Relaxed structures from a DFT study of interstitial H next to interstitial N in AlN (P63mc)

They can include metastable forms, forms that only their symmetry keeps from distorting, and reference structures, such as a clean host or a free molecule. Many lattices were held, and may come from another functional. Learned potentials proposed many of the starting structures, and made any amorphous part.

A supercell with the defect (80 Al, 1 H and 81 N atoms, charge +1, net moment 1 μB), relaxed in HSE06:
162
Lattice="-12.4285 0 0 6.2142 -5.3817 9.9579 -1.5536 13.4542 0" pbc="T T T"
Al -3.104 1.796 0
Al -4.662 4.482 0.001
Al -12.429 7.179 0
Al -6.21 7.18 0.005
Al -7.766 9.866 0.001
Al -4.661 9.864 0.001
Al -9.326 12.558 0.001
H 0.34 -0.229 1.339
N -11.073 -0.367 1.461
N -7.785 -0.907 1.908
N -4.657 -0.892 1.896
N -1.512 -0.915 1.911
N -6.214 1.784 1.898
N -3.102 1.788 1.901
N -9.271 1.871 1.88
N -0.032 1.88 1.881
N -10.872 4.494 1.899
N -7.741 4.505 1.897
N -4.664 4.471 1.902
N -1.573 4.504 1.893
N -9.306 7.149 1.9
N -3.131 7.138 1.898
N -6.207 7.181 1.909
N -0.001 7.158 1.901
N -10.844 9.788 1.9
N -1.6 9.754 1.896
N -7.765 9.866 1.908
N -4.662 9.867 1.908
N -12.458 12.014 2.251
Al -7.766 0.903 2.492
Al -4.659 0.902 2.488
Al -1.553 0.914 2.501
Al -10.85 1.202 2.515
Al -9.29 3.65 2.485
Al -6.211 3.578 2.486
Al -3.108 3.587 2.486
Al -0.025 3.653 2.489
Al -10.871 6.281 2.49
Al -7.749 6.281 2.496
Al -4.673 6.256 2.496
Al -1.564 6.281 2.489
Al -9.294 8.921 2.49
Al -3.148 8.9 2.491
Al -0.001 8.936 2.498
Al -6.213 8.969 2.498
Al -7.752 11.664 2.486
Al -4.675 11.665 2.485
Al -10.712 11.498 2.604
Al -1.745 11.423 2.655
N -6.212 -1.784 4.38
N -3.106 -1.784 4.379
N -7.77 0.895 4.389
N -4.658 0.9 4.387
N -1.548 0.895 4.393
N 1.556 0.89 4.356
N -9.322 3.588 4.384
N -6.215 3.581 4.385
N -3.102 3.586 4.386
N 0.001 3.591 4.388
N -7.761 6.277 4.404
N -4.667 6.272 4.404
N -1.553 6.276 4.39
N 1.554 6.278 4.39
N -9.321 8.959 4.387
N -6.214 8.972 4.406
N -3.109 8.954 4.389
N -0.002 8.965 4.402
N -9.285 -1.827 4.461
N -0.047 -1.839 4.491
Al -7.75 -0.888 5.008
Al -4.66 -0.891 4.975
Al -1.576 -0.887 5.021
Al 1.553 -0.92 4.969
Al -9.311 1.796 4.988
Al -6.212 1.792 4.978
Al -3.107 1.796 4.98
Al -0.005 1.798 4.986
Al -7.763 4.475 4.974
Al -4.661 4.47 4.972
Al -1.555 4.484 4.984
Al 1.554 4.486 4.981
Al -9.323 7.169 4.977
Al -6.212 7.175 4.99
Al -3.106 7.163 4.978
Al 0 7.165 4.985
Al -1.56 9.817 5.041
Al 1.558 9.831 5.022
Al -7.78 9.877 4.96
Al -4.649 9.876 4.962
N -6.24 -3.56 6.848
N -3.081 -3.562 6.85
N 0.002 -3.605 6.918
N 3.105 -3.6 6.907
N -7.77 -0.883 6.893
N -4.659 -0.891 6.872
N -1.555 -0.883 6.902
N 1.553 -0.896 6.868
N -6.215 1.794 6.878
N -3.103 1.794 6.878
N 0.006 1.796 6.876
N 3.101 1.792 6.877
N -7.769 4.47 6.869
N -4.659 4.471 6.87
N -1.552 4.484 6.883
N 1.554 4.485 6.879
N -9.329 7.177 6.875
N -6.211 7.187 6.923
N -3.098 7.176 6.875
N 0.001 7.171 6.887
Al -7.794 6.258 7.429
Al -4.629 6.257 7.429
Al -6.215 9.044 7.374
Al -6.217 -1.771 7.461
Al -3.105 -1.776 7.471
Al 0 -1.794 7.468
Al 3.106 -1.792 7.467
Al -7.769 0.907 7.474
Al -4.659 0.903 7.467
Al -1.55 0.909 7.478
Al 1.552 0.893 7.472
Al -6.213 3.584 7.468
Al -3.102 3.583 7.469
Al 0.002 3.589 7.471
Al 3.101 3.583 7.467
Al -1.55 6.276 7.474
Al 1.551 6.275 7.469
Al -3.113 8.966 7.476
Al 0.003 8.959 7.493
Al 3.112 8.97 7.47
N -4.664 -4.365 9.241
N -7.768 6.273 9.33
N -4.647 6.275 9.341
N -1.565 -4.486 9.376
N 1.557 -4.487 9.384
N 4.674 -4.486 9.377
N -3.101 -1.762 9.365
N 0.001 -1.794 9.369
N 3.107 -1.793 9.368
N -6.22 -1.75 9.356
N -4.659 0.913 9.366
N -1.546 0.912 9.371
N 1.55 0.894 9.368
N 4.656 0.914 9.369
N -6.214 3.594 9.371
N -3.104 3.592 9.369
N 0.002 3.592 9.372
N 3.102 3.589 9.366
N -1.556 6.282 9.378
N 1.556 6.279 9.375
Al -6.194 7.257 9.556
Al -3.103 -3.551 9.929
Al -6.221 -3.529 9.916
Al 3.11 7.165 9.94
Al -0.001 -3.587 9.956
Al -4.658 -0.876 9.953
Al -1.542 -0.881 9.952
Al 4.649 -0.877 9.951
Al -3.102 1.796 9.956
Al 3.099 1.792 9.956
Al -4.66 4.478 9.956
Al 4.658 4.476 9.952
Al 0 7.176 9.957
